Relaxed structures from a DFT study of N on C's site at the Si core of the basal 90° Shockley partial in SiC (P63mc)

They can include metastable forms and reference structures, such as a clean host or a free molecule. Learned potentials proposed many of the starting structures, and made any amorphous part.

The defect in the dipole's cell (C447NSi448, net moment 1 μB), relaxed in r2SCAN:
896
Lattice="19.5527 -20.1928 -1.5565 17.7566 20.1928 1.5522 0 0 12.3107" pbc="T T T"
Si 8.972 -2.387 -0.185
C 8.887 -5.504 -0.063
C 17.585 -17.96 -0.011
Si 19.375 -17.34 -0.008
C 19.459 -15.447 -0.01
Si 15.951 -14.781 -0.008
Si 21.247 -14.824 -0.011
C 15.977 -12.894 -0.01
C 21.285 -12.922 -0.014
Si 14.21 -12.268 -0.01
Si 19.514 -12.287 -0.012
Si 24.853 -12.313 -0.022
C 14.205 -10.396 -0.011
C 19.52 -10.396 -0.012
C 24.863 -10.403 -0.018
Si 12.429 -9.788 -0.012
Si 17.742 -9.763 -0.011
Si 23.079 -9.764 -0.015
Si 28.432 -9.763 -0.02
C 12.41 -7.914 -0.018
C 17.717 -7.872 -0.011
C 23.065 -7.858 -0.013
C 28.438 -7.835 -0.016
Si 8.881 -7.354 -0.034
Si 14.169 -7.28 -0.012
Si 19.486 -7.242 -0.011
Si 24.844 -7.218 -0.014
Si 30.226 -7.198 -0.02
C 14.127 -5.404 -0.009
C 19.431 -5.353 -0.01
C 24.804 -5.32 -0.013
C 30.247 -5.275 -0.022
Si 10.642 -4.887 -0.019
Si 5.406 -4.814 -0.021
Si 15.871 -4.747 -0.007
Si 21.195 -4.711 -0.013
Si 26.59 -4.675 -0.009
Si 32.068 -4.678 -0.014
C 10.651 -3.056 -0.009
C 5.488 -2.927 -0.019
C 15.772 -2.856 0
C 21.081 -2.815 -0.015
C 26.496 -2.791 0.004
C 32.14 -2.769 -0.015
Si 13.987 -2.253 0.003
Si 3.788 -2.239 0.011
Si 19.263 -2.2 -0.007
Si 24.629 -2.144 -0.008
Si 30.343 -2.086 -0.027
C 13.785 -0.365 0.027
C 19.058 -0.314 -0.003
C 36.01 -0.301 -0.003
C 4.054 -0.347 0.071
Si 5.932 0.242 0.122
Si 11.991 0.229 0.071
Si 27.223 0.432 0.466
Si 9.406 0.204 1.201
C 8.07 -3.029 1.363
Si 25.113 0.495 1.438
C 8.969 2.095 1.412
C 20.235 -17.979 1.534
C 22.122 -15.467 1.529
C 16.814 -15.425 1.53
Si 23.922 -14.853 1.521
Si 18.591 -14.804 1.529
C 13.33 -12.871 1.531
C 18.627 -12.909 1.527
C 23.954 -12.941 1.52
Si 16.861 -12.275 1.528
Si 22.179 -12.298 1.525
C 11.549 -10.407 1.528
C 16.86 -10.393 1.528
C 22.189 -10.399 1.526
C 27.539 -10.411 1.518
Si 9.772 -9.807 1.526
Si 15.084 -9.772 1.528
Si 20.407 -9.764 1.527
Si 25.758 -9.76 1.521
C 9.763 -7.942 1.512
C 15.061 -7.89 1.526
C 20.386 -7.864 1.528
C 25.756 -7.84 1.524
Si 11.527 -7.324 1.527
Si 16.822 -7.255 1.529
Si 22.161 -7.232 1.526
Si 27.542 -7.193 1.526
C 6.254 -5.457 1.516
C 11.507 -5.463 1.529
C 16.769 -5.37 1.531
C 22.11 -5.337 1.527
C 27.538 -5.274 1.528
Si 8.027 -4.878 1.457
Si 13.239 -4.786 1.529
Si 18.523 -4.726 1.53
Si 23.883 -4.689 1.525
Si 29.351 -4.628 1.52
C 2.886 -2.872 1.541
C 13.166 -2.895 1.541
C 18.41 -2.833 1.533
C 23.766 -2.793 1.526
C 29.379 -2.699 1.517
Si 6.371 -2.359 1.526
Si 11.394 -2.31 1.526
Si 16.608 -2.216 1.54
Si 21.934 -2.181 1.528
Si 33.105 -2.165 1.526
Si 27.511 -2.129 1.495
C 21.697 -0.298 1.529
C 33.358 -0.272 1.505
Si 19.897 0.326 1.539
Si 35.163 0.342 1.526
C 14.384 2.179 1.549
C 19.73 2.218 1.543
Si 5.184 2.795 1.544
Si 10.754 2.757 1.514
Si 16.157 2.822 1.546
Si 21.475 2.861 1.542
Si 31.887 2.928 1.549
C 5.251 4.696 1.534
C 10.69 4.66 1.529
C 16.07 4.713 1.542
C 21.4 4.746 1.547
C 31.937 4.804 1.548
Si 7.058 5.306 1.507
Si 12.471 5.317 1.538
Si 17.841 5.354 1.543
C 7.078 7.228 1.524
C 12.445 7.228 1.539
C 17.799 7.25 1.544
C 23.121 7.278 1.55
C 28.428 7.325 1.546
Si 10.655 7.855 1.535
Si 16.013 7.871 1.542
Si 21.344 7.884 1.546
C 10.657 9.773 1.538
C 16.006 9.766 1.542
C 21.329 9.763 1.543
C 26.643 9.776 1.54
Si 14.228 10.405 1.541
Si 19.558 10.395 1.543
Si 24.867 10.381 1.542
C 24.864 12.249 1.536
C 14.248 12.313 1.544
C 19.57 12.286 1.544
Si 16.037 12.932 1.544
Si 21.346 12.897 1.542
C 16.09 14.827 1.547
C 21.387 14.779 1.543
Si 17.887 15.451 1.548
C 11.155 -0.421 1.592
C 1.344 -0.317 1.552
C 16.393 -0.331 1.558
Si 3.152 0.302 1.568
Si 14.571 0.285 1.582
Si 29.988 0.488 1.562
C 3.355 2.193 1.551
C 30.125 2.347 1.569
C 24.931 2.358 1.558
Si 26.681 2.973 1.606
C 26.673 4.835 1.577
Si 23.152 5.398 1.554
Si 28.43 5.461 1.552
Si 26.652 7.915 1.551
C 18 17.347 1.555
Si 16.25 17.997 1.552
C 6.745 -0.524 1.758
N 28.312 0.01 1.846
C 8.277 -0.527 2.471
Si 8.806 -2.358 2.905
Si 8.88 -7.341 3.046
C 8.876 -5.48 3.02
Si 10.615 -4.831 3.05
Si 24.662 -2.127 3.041
C 24.395 -0.247 3.014
C 30.828 -0.225 3.032
Si 7.943 2.718 2.971
C 7.956 4.641 3.025
C 17.582 -17.96 3.07
Si 19.372 -17.339 3.072
C 19.457 -15.447 3.069
Si 15.957 -14.774 3.07
Si 21.245 -14.823 3.067
C 15.981 -12.891 3.068
C 21.283 -12.921 3.064
Si 14.212 -12.27 3.071
Si 19.513 -12.287 3.067
Si 24.855 -12.314 3.056
C 14.207 -10.399 3.069
C 19.519 -10.396 3.067
C 24.865 -10.403 3.061
Si 12.431 -9.792 3.066
Si 17.741 -9.764 3.068
Si 23.083 -9.76 3.063
Si 28.431 -9.76 3.059
C 12.416 -7.924 3.061
C 17.717 -7.873 3.068
C 23.072 -7.849 3.064
C 28.437 -7.831 3.066
Si 14.171 -7.281 3.064
Si 19.485 -7.242 3.067
Si 24.854 -7.205 3.062
Si 30.226 -7.196 3.065
C 14.13 -5.405 3.064
C 19.43 -5.353 3.069
C 24.822 -5.295 3.062
C 30.246 -5.27 3.068
Si 5.407 -4.819 3.065
Si 15.871 -4.745 3.07
Si 21.194 -4.711 3.067
Si 32.074 -4.685 3.066
Si 26.609 -4.625 3.059
C 5.494 -2.941 3.073
C 10.573 -2.936 3.056
C 15.768 -2.852 3.077
C 21.076 -2.819 3.068
C 32.158 -2.788 3.069
C 26.544 -2.684 3.055
Si 3.783 -2.249 3.08
Si 13.978 -2.247 3.085
Si 19.261 -2.2 3.073
Si 30.38 -2.087 3.057
C 3.972 -0.351 3.11
C 13.7 -0.365 3.14
C 19.048 -0.316 3.072
C 36 -0.299 3.076
Si 5.766 0.239 3.146
Si 0.504 0.322 3.094
Si 17.249 0.311 3.085
Si 22.551 0.355 3.052
Si 32.575 0.374 3.061
C 6.07 2.13 3.067
C 11.664 2.12 3.086
C 17.073 2.204 3.082
C 22.36 2.243 3.083
C 32.724 2.269 3.083
Si 2.49 2.83 3.093
Si 13.455 2.783 3.089
Si 18.829 2.842 3.08
Si 24.081 2.92 3.101
Si 34.497 2.879 3.081
Si 29.297 3.027 3.105
C 13.379 4.682 3.08
C 18.744 4.729 3.082
C 24.037 4.793 3.102
C 29.309 4.871 3.091
Si 9.76 5.279 3.063
Si 15.159 5.336 3.082
Si 20.504 5.371 3.084
Si 25.788 5.44 3.109
Si 31.08 5.451 3.087
C 9.759 7.208 3.073
C 15.123 7.24 3.081
C 20.465 7.26 3.084
C 25.772 7.308 3.093
Si 7.978 7.862 3.067
Si 13.333 7.862 3.08
Si 18.684 7.877 3.082
Si 23.996 7.9 3.088
Si 29.312 7.923 3.085
C 13.33 9.77 3.08
C 18.671 9.765 3.082
C 23.983 9.767 3.081
Si 11.551 10.423 3.077
Si 16.898 10.4 3.081
Si 22.211 10.388 3.082
C 11.564 12.349 3.079
C 16.916 12.299 3.082
C 22.215 12.269 3.08
Si 18.697 12.918 3.083
Si 23.988 12.867 3.074
Si 13.361 12.957 3.08
C 18.75 14.808 3.086
C 13.403 14.86 3.081
Si 20.536 15.427 3.084
Si 15.215 15.472 3.085
C 15.318 17.371 3.088
Si 18.908 17.98 3.095
Si 11.821 0.22 3.187
C 27.543 2.406 3.17
Si 27.935 0.63 3.493
Si 8.339 0.213 4.293
C 8.056 -3.008 4.496
Si 29.999 0.56 4.505
C 8.797 2.081 4.502
C 20.234 -17.978 4.609
C 22.122 -15.465 4.604
C 16.809 -15.43 4.609
Si 23.921 -14.851 4.596
Si 18.588 -14.807 4.609
C 13.325 -12.883 4.61
C 18.625 -12.911 4.606
C 23.954 -12.94 4.595
Si 16.859 -12.277 4.608
Si 22.179 -12.296 4.601
C 11.55 -10.407 4.606
C 16.86 -10.394 4.608
C 22.19 -10.396 4.603
C 27.538 -10.411 4.595
Si 9.772 -9.808 4.601
Si 15.084 -9.771 4.607
Si 20.408 -9.761 4.605
Si 25.759 -9.756 4.599
C 9.764 -7.945 4.585
C 15.06 -7.888 4.605
C 20.39 -7.861 4.606
C 25.758 -7.832 4.602
Si 11.526 -7.322 4.59
Si 16.821 -7.254 4.607
Si 22.166 -7.226 4.604
Si 27.541 -7.178 4.604
C 6.255 -5.463 4.598
C 11.505 -5.457 4.582
C 16.768 -5.37 4.609
C 22.12 -5.329 4.605
C 27.529 -5.241 4.61
Si 8.018 -4.869 4.556
Si 13.245 -4.797 4.603
Si 18.523 -4.726 4.608
Si 23.896 -4.674 4.601
Si 29.331 -4.597 4.6
C 2.888 -2.866 4.621
C 13.18 -2.917 4.613
C 18.409 -2.833 4.612
C 23.798 -2.773 4.596
C 29.327 -2.618 4.597
Si 11.413 -2.364 4.626
Si 6.375 -2.3 4.609
Si 16.61 -2.216 4.616
Si 21.943 -2.176 4.601
Si 33.117 -2.168 4.604
Si 27.379 -2.06 4.644
C 1.359 -0.317 4.642
C 16.407 -0.33 4.624
C 21.691 -0.296 4.583
C 33.365 -0.276 4.613
Si 14.597 0.288 4.64
Si 19.892 0.326 4.603
Si 35.163 0.341 4.621
Si 25.121 0.386 4.598
C 3.37 2.188 4.635
C 14.4 2.181 4.623
C 19.724 2.219 4.618
C 24.966 2.284 4.636
C 30.159 2.411 4.633
Si 10.685 2.685 4.598
Si 5.204 2.781 4.628
Si 16.164 2.825 4.621
Si 21.468 2.862 4.619
Si 31.907 2.951 4.625
C 10.657 4.62 4.609
C 5.258 4.686 4.615
C 16.074 4.714 4.62
C 21.397 4.748 4.623
C 31.949 4.821 4.624
Si 7.065 5.293 4.586
Si 12.454 5.297 4.615
Si 17.843 5.356 4.621
Si 23.146 5.411 4.63
Si 28.43 5.457 4.639
C 7.081 7.22 4.602
C 12.436 7.217 4.616
C 17.801 7.251 4.621
C 23.117 7.286 4.627
C 28.428 7.323 4.628
Si 10.653 7.856 4.612
Si 16.015 7.871 4.619
Si 21.341 7.887 4.623
Si 26.652 7.914 4.63
C 10.656 9.775 4.614
C 16.006 9.767 4.619
C 21.327 9.765 4.621
C 26.643 9.774 4.618
Si 14.228 10.408 4.618
Si 19.556 10.395 4.621
Si 24.867 10.383 4.619
C 14.247 12.316 4.618
C 19.569 12.286 4.621
C 24.865 12.254 4.613
Si 16.037 12.933 4.621
Si 21.344 12.897 4.62
C 16.09 14.828 4.622
C 21.386 14.778 4.621
Si 17.887 15.452 4.625
C 17.999 17.351 4.632
Si 16.248 17.998 4.628
C 6.593 -0.404 4.688
Si 3.18 0.297 4.667
Si 26.672 2.988 4.688
C 26.666 4.843 4.659
C 11.025 -0.534 4.836
C 26.904 -0.225 4.767
C 9.482 -0.555 5.513
Si 8.972 -2.387 5.97
C 17.584 -17.963 6.145
Si 19.375 -17.341 6.148
C 19.458 -15.448 6.146
Si 15.943 -14.791 6.147
Si 21.246 -14.824 6.144
C 15.972 -12.901 6.146
C 21.285 -12.922 6.141
Si 14.208 -12.271 6.147
Si 19.514 -12.287 6.144
Si 24.854 -12.312 6.133
C 14.205 -10.398 6.145
C 19.52 -10.395 6.143
C 24.864 -10.4 6.137
Si 12.429 -9.788 6.144
Si 17.742 -9.763 6.145
Si 23.083 -9.757 6.141
Si 28.432 -9.761 6.134
C 12.41 -7.914 6.138
C 17.718 -7.871 6.145
C 23.073 -7.847 6.142
C 28.439 -7.832 6.137
Si 8.881 -7.354 6.122
Si 14.169 -7.28 6.144
Si 19.487 -7.241 6.145
Si 24.855 -7.2 6.141
Si 30.23 -7.202 6.131
C 8.887 -5.505 6.093
C 14.127 -5.404 6.146
C 19.432 -5.351 6.146
C 24.825 -5.288 6.145
C 30.255 -5.284 6.125
Si 10.642 -4.887 6.137
Si 5.406 -4.814 6.134
Si 15.871 -4.747 6.148
Si 21.197 -4.708 6.144
Si 32.076 -4.685 6.138
C 10.651 -3.056 6.146
C 5.488 -2.927 6.137
C 21.081 -2.813 6.143
C 32.158 -2.779 6.135
Si 19.263 -2.199 6.149
Si 30.371 -2.102 6.123
C 24.24 -0.265 6.103
C 30.655 -0.211 6.096
Si 22.494 0.347 6.13
Si 32.506 0.377 6.134
C 11.691 2.122 6.141
Si 7.955 2.722 6.09
C 7.96 4.644 6.124
Si 9.761 5.283 6.143
C 9.76 7.211 6.149
Si 7.978 7.862 6.143
Si 26.614 -4.617 6.171
C 15.771 -2.856 6.155
C 26.561 -2.68 6.221
Si 13.987 -2.253 6.158
Si 3.788 -2.239 6.166
Si 24.639 -2.12 6.159
C 13.785 -0.365 6.183
C 4.054 -0.347 6.227
C 19.057 -0.313 6.155
C 36.012 -0.302 6.153
Si 11.991 0.229 6.226
Si 0.5 0.323 6.169
Si 17.243 0.311 6.167
C 6.101 2.139 6.183
C 17.071 2.204 6.163
C 22.351 2.243 6.154
C 32.707 2.263 6.162
C 27.523 2.357 6.232
Si 2.488 2.833 6.168
Si 13.467 2.795 6.153
Si 18.829 2.84 6.16
Si 24.071 2.93 6.159
Si 34.489 2.872 6.162
Si 29.276 2.957 6.185
C 13.384 4.689 6.155
C 18.744 4.728 6.161
C 24.033 4.799 6.164
C 29.298 4.828 6.175
Si 15.162 5.339 6.157
Si 20.505 5.37 6.163
Si 25.785 5.445 6.19
Si 31.068 5.432 6.164
C 15.124 7.241 6.157
C 20.465 7.26 6.163
C 25.77 7.311 6.173
Si 13.334 7.862 6.154
Si 18.684 7.877 6.161
Si 23.995 7.901 6.166
Si 29.312 7.924 6.164
C 13.332 9.768 6.155
C 18.671 9.765 6.16
C 23.983 9.768 6.159
Si 11.553 10.419 6.153
Si 16.897 10.4 6.159
Si 22.21 10.388 6.16
C 11.569 12.339 6.154
C 16.916 12.299 6.16
C 22.215 12.268 6.158
Si 18.697 12.919 6.16
Si 23.989 12.864 6.154
Si 13.364 12.954 6.158
C 18.75 14.809 6.163
C 13.409 14.855 6.159
Si 20.536 15.429 6.163
Si 15.218 15.47 6.162
C 15.326 17.368 6.166
Si 18.91 17.98 6.174
Si 5.932 0.242 6.278
Si 27.178 0.538 6.518
Si 9.406 0.204 7.357
C 8.07 -3.029 7.518
Si 8.027 -4.878 7.613
Si 25.088 0.528 7.559
C 8.969 2.095 7.568
C 20.235 -17.98 7.69
C 22.122 -15.467 7.684
C 16.81 -15.429 7.685
Si 23.922 -14.853 7.676
Si 18.588 -14.807 7.683
C 13.328 -12.879 7.686
C 18.625 -12.911 7.682
C 23.954 -12.941 7.674
Si 16.858 -12.278 7.683
Si 22.179 -12.297 7.679
C 11.549 -10.409 7.684
C 16.86 -10.396 7.682
C 22.19 -10.396 7.679
C 27.539 -10.411 7.672
Si 9.772 -9.807 7.682
Si 15.084 -9.773 7.683
Si 20.408 -9.762 7.682
Si 25.759 -9.757 7.676
C 9.763 -7.943 7.668
C 15.061 -7.891 7.681
C 20.388 -7.863 7.683
C 25.759 -7.835 7.679
Si 11.527 -7.324 7.682
Si 16.822 -7.255 7.684
Si 22.164 -7.228 7.682
Si 27.546 -7.191 7.68
C 6.254 -5.457 7.671
C 11.506 -5.463 7.685
C 16.769 -5.37 7.686
C 22.114 -5.333 7.682
C 27.553 -5.27 7.686
Si 13.239 -4.786 7.685
Si 18.523 -4.726 7.685
Si 23.888 -4.679 7.682
Si 29.379 -4.655 7.679
C 2.885 -2.872 7.697
C 13.165 -2.895 7.697
C 18.409 -2.833 7.688
C 23.773 -2.785 7.683
C 29.451 -2.757 7.681
Si 6.37 -2.359 7.681
Si 11.394 -2.31 7.681
Si 16.608 -2.216 7.696
Si 21.937 -2.178 7.685
Si 33.113 -2.17 7.682
Si 27.657 -2.094 7.746
C 11.155 -0.421 7.747
C 1.344 -0.317 7.708
C 16.393 -0.33 7.714
C 21.701 -0.295 7.689
C 33.363 -0.277 7.663
Si 3.152 0.302 7.724
Si 14.572 0.285 7.738
Si 19.899 0.327 7.697
Si 35.164 0.339 7.684
Si 29.928 0.399 7.691
C 3.356 2.193 7.707
C 14.385 2.179 7.705
C 19.73 2.219 7.699
C 30.088 2.293 7.721
C 24.919 2.379 7.711
Si 5.184 2.795 7.699
Si 10.754 2.758 7.67
Si 16.157 2.822 7.701
Si 21.476 2.861 7.699
Si 31.863 2.899 7.704
C 5.251 4.696 7.69
C 10.69 4.66 7.685
C 16.07 4.713 7.698
C 21.401 4.746 7.704
C 26.67 4.844 7.736
C 31.925 4.785 7.702
Si 7.058 5.307 7.662
Si 12.471 5.317 7.694
Si 17.841 5.354 7.699
Si 23.152 5.399 7.712
Si 28.429 5.461 7.71
C 7.078 7.228 7.679
C 12.445 7.228 7.694
C 17.799 7.25 7.699
C 23.121 7.279 7.706
C 28.427 7.325 7.702
Si 10.655 7.855 7.69
Si 16.014 7.871 7.698
Si 21.343 7.884 7.702
Si 26.652 7.915 7.709
C 10.657 9.775 7.692
C 16.006 9.766 7.698
C 21.328 9.763 7.699
C 26.643 9.776 7.697
Si 14.228 10.405 7.696
Si 19.557 10.395 7.699
Si 24.866 10.381 7.697
C 24.864 12.249 7.691
C 14.247 12.313 7.697
C 19.57 12.286 7.699
Si 16.037 12.932 7.699
Si 21.345 12.897 7.697
C 16.09 14.827 7.701
C 21.386 14.78 7.698
Si 17.887 15.45 7.703
C 18 17.347 7.709
Si 16.251 17.996 7.706
Si 26.67 2.987 7.767
C 6.744 -0.524 7.913
C 28.157 -0.239 7.893
C 8.277 -0.527 8.626
Si 8.806 -2.358 9.061
Si 7.943 2.718 9.126
C 17.579 -17.961 9.223
Si 19.37 -17.34 9.226
C 19.456 -15.447 9.223
Si 15.954 -14.777 9.225
Si 21.244 -14.823 9.221
C 15.979 -12.893 9.224
C 21.283 -12.922 9.218
Si 14.21 -12.273 9.225
Si 19.513 -12.287 9.221
Si 24.855 -12.315 9.21
C 14.207 -10.401 9.223
C 19.519 -10.396 9.221
C 24.865 -10.403 9.214
Si 12.432 -9.793 9.221
Si 17.741 -9.765 9.222
Si 23.083 -9.76 9.218
Si 28.432 -9.764 9.213
C 12.416 -7.925 9.216
C 17.717 -7.873 9.222
C 23.072 -7.85 9.22
C 28.441 -7.839 9.217
Si 8.881 -7.341 9.202
Si 14.171 -7.282 9.219
Si 19.485 -7.242 9.222
Si 24.855 -7.206 9.218
Si 30.23 -7.206 9.224
C 8.876 -5.48 9.176
C 14.13 -5.405 9.219
C 19.429 -5.353 9.223
C 24.826 -5.296 9.217
C 30.257 -5.288 9.231
Si 5.407 -4.819 9.22
Si 10.615 -4.831 9.205
Si 15.871 -4.745 9.225
Si 21.193 -4.711 9.221
Si 32.081 -4.694 9.225
Si 26.616 -4.631 9.216
C 5.494 -2.941 9.228
C 10.573 -2.936 9.211
C 15.768 -2.852 9.232
C 21.074 -2.819 9.221
C 32.175 -2.798 9.232
C 26.567 -2.698 9.207
Si 3.783 -2.249 9.236
Si 13.978 -2.247 9.24
Si 19.26 -2.201 9.227
Si 24.68 -2.128 9.192
Si 30.404 -2.11 9.223
C 19.052 -0.316 9.23
C 35.999 -0.3 9.235
C 24.43 -0.243 9.164
C 30.819 -0.246 9.182
Si 17.251 0.311 9.242
Si 22.567 0.355 9.209
Si 32.563 0.366 9.213
C 6.07 2.13 9.222
C 11.664 2.121 9.241
C 17.074 2.204 9.238
C 22.364 2.242 9.24
C 32.715 2.26 9.236
Si 2.49 2.83 9.248
Si 13.455 2.783 9.244
Si 18.83 2.842 9.236
Si 34.489 2.874 9.234
C 7.956 4.641 9.18
C 13.379 4.682 9.235
C 18.744 4.729 9.238
C 29.303 4.853 9.243
Si 9.761 5.279 9.219
Si 15.159 5.336 9.237
Si 20.505 5.37 9.241
Si 31.073 5.44 9.241
C 9.759 7.209 9.228
C 15.123 7.24 9.236
C 20.465 7.26 9.24
Si 7.978 7.861 9.221
Si 13.334 7.862 9.235
Si 18.684 7.877 9.238
Si 23.996 7.898 9.245
Si 29.311 7.921 9.241
C 13.331 9.77 9.235
C 18.671 9.765 9.237
C 23.984 9.766 9.237
Si 11.552 10.421 9.232
Si 16.897 10.4 9.237
Si 22.211 10.388 9.237
C 11.566 12.346 9.233
C 16.915 12.299 9.238
C 22.215 12.268 9.236
Si 18.697 12.918 9.239
Si 23.989 12.867 9.23
Si 13.363 12.954 9.235
C 18.749 14.808 9.241
C 13.406 14.855 9.236
Si 20.536 15.427 9.24
Si 15.217 15.469 9.24
C 15.323 17.368 9.243
C 3.972 -0.351 9.266
C 13.7 -0.365 9.295
Si 5.766 0.239 9.301
Si 11.821 0.22 9.342
Si 0.504 0.322 9.251
C 27.533 2.37 9.313
Si 24.082 2.921 9.264
Si 29.281 3.001 9.256
C 24.037 4.794 9.262
Si 25.79 5.435 9.273
C 25.773 7.304 9.252
Si 18.907 17.979 9.25
Si 27.878 0.556 9.611
Si 8.339 0.213 10.448
Si 29.969 0.554 10.635
C 23.954 -12.941 10.75
C 27.538 -10.413 10.75
C 9.764 -7.945 10.74
Si 11.526 -7.322 10.746
C 11.505 -5.457 10.738
Si 8.018 -4.869 10.712
C 8.056 -3.008 10.651
C 23.792 -2.778 10.739
C 21.707 -0.297 10.74
C 8.797 2.081 10.657
Si 7.065 5.293 10.741
C 20.233 -17.978 10.763
Si 22.04 -17.36 10.766
C 22.122 -15.465 10.758
C 16.81 -15.428 10.763
Si 23.921 -14.851 10.751
Si 18.589 -14.807 10.763
C 13.325 -12.883 10.765
C 18.626 -12.911 10.761
Si 16.86 -12.276 10.762
Si 22.179 -12.298 10.755
C 11.55 -10.408 10.761
C 16.86 -10.393 10.761
C 22.189 -10.399 10.756
Si 9.773 -9.808 10.756
Si 15.084 -9.771 10.761
Si 20.407 -9.763 10.759
Si 25.758 -9.76 10.753
C 15.06 -7.888 10.76
C 20.387 -7.863 10.76
C 25.756 -7.84 10.756
Si 16.821 -7.255 10.761
Si 22.164 -7.229 10.759
Si 27.543 -7.193 10.754
C 6.255 -5.464 10.753
C 16.768 -5.37 10.763
C 22.116 -5.333 10.758
C 27.533 -5.271 10.757
Si 13.245 -4.797 10.759
Si 18.522 -4.727 10.763
Si 23.892 -4.681 10.753
Si 29.331 -4.609 10.756
C 2.888 -2.866 10.777
C 13.18 -2.917 10.768
C 18.408 -2.834 10.766
C 29.324 -2.632 10.753
Si 11.413 -2.364 10.781
Si 6.375 -2.3 10.764
Si 16.609 -2.217 10.771
Si 21.944 -2.18 10.752
Si 33.116 -2.169 10.766
Si 27.364 -2.094 10.808
C 6.593 -0.404 10.843
C 1.359 -0.317 10.798
C 16.407 -0.331 10.779
C 33.353 -0.276 10.77
Si 3.18 0.297 10.823
Si 14.597 0.287 10.795
Si 19.901 0.326 10.76
Si 35.157 0.341 10.777
Si 25.148 0.378 10.772
C 3.37 2.188 10.79
C 14.4 2.181 10.778
C 19.727 2.218 10.774
C 24.971 2.274 10.796
C 30.149 2.399 10.782
Si 10.685 2.685 10.753
Si 5.204 2.781 10.783
Si 16.164 2.825 10.776
Si 21.471 2.86 10.777
Si 31.898 2.945 10.777
C 10.657 4.62 10.764
C 5.258 4.686 10.77
C 16.074 4.714 10.775
C 21.398 4.746 10.78
C 26.672 4.818 10.817
C 31.946 4.815 10.778
Si 12.454 5.296 10.771
Si 17.843 5.356 10.776
Si 23.147 5.408 10.789
Si 28.43 5.447 10.793
C 7.081 7.22 10.757
C 12.437 7.217 10.771
C 17.8 7.251 10.777
C 23.117 7.284 10.784
C 28.428 7.316 10.782
Si 10.654 7.855 10.767
Si 16.015 7.871 10.775
Si 21.342 7.887 10.779
Si 26.653 7.912 10.786
C 10.658 9.773 10.77
C 16.006 9.767 10.775
C 21.327 9.764 10.776
C 26.643 9.773 10.774
Si 14.228 10.407 10.774
Si 19.557 10.395 10.776
Si 24.868 10.382 10.774
C 14.247 12.315 10.775
C 19.569 12.286 10.777
C 24.865 12.253 10.768
Si 16.037 12.933 10.777
Si 21.344 12.896 10.775
C 16.09 14.828 10.779
C 21.386 14.778 10.777
Si 17.887 15.452 10.781
C 17.999 17.35 10.788
Si 16.247 17.997 10.786
Si 26.688 2.948 10.855
C 11.024 -0.534 10.991
C 26.917 -0.259 10.981
C 9.482 -0.555 11.668
Si 7.955 2.722 12.245
C 24.266 -0.273 12.273
C 30.613 -0.191 12.26
Si 0.499 0.323 12.324
Si 17.244 0.311 12.321
Si 22.511 0.344 12.291
Si 32.494 0.385 12.288
C 6.101 2.139 12.339
C 11.691 2.122 12.296
C 17.071 2.203 12.318
C 22.357 2.239 12.312
C 32.707 2.268 12.315
Si 13.467 2.795 12.308
Si 18.83 2.839 12.315
Si 24.081 2.919 12.32
Si 34.489 2.874 12.315
Si 29.278 2.952 12.339
C 7.96 4.644 12.279
C 13.384 4.689 12.31
C 18.744 4.727 12.316
C 24.036 4.791 12.321
C 29.299 4.825 12.329
Si 9.761 5.283 12.298
Si 15.162 5.339 12.312
Si 20.504 5.369 12.318
Si 25.789 5.434 12.343
Si 31.069 5.432 12.319
C 9.76 7.21 12.305
C 15.124 7.241 12.313
C 20.464 7.259 12.318
C 25.772 7.304 12.327
Si 7.979 7.861 12.299
Si 13.335 7.861 12.31
Si 18.684 7.877 12.316
Si 23.996 7.898 12.321
Si 29.312 7.922 12.318
C 13.332 9.768 12.311
C 18.671 9.765 12.315
C 23.984 9.766 12.314
Si 11.553 10.417 12.311
Si 16.897 10.4 12.315
Si 22.211 10.387 12.315
C 11.569 12.338 12.315
C 16.916 12.299 12.316
C 22.215 12.268 12.313
Si 18.697 12.918 12.316
Si 23.989 12.864 12.309
Si 13.364 12.953 12.317
C 18.75 14.809 12.319
C 13.409 14.854 12.321
Si 20.536 15.429 12.318
Si 15.218 15.47 12.32
C 15.325 17.369 12.326
Si 18.91 17.98 12.33
C 27.541 2.297 12.405
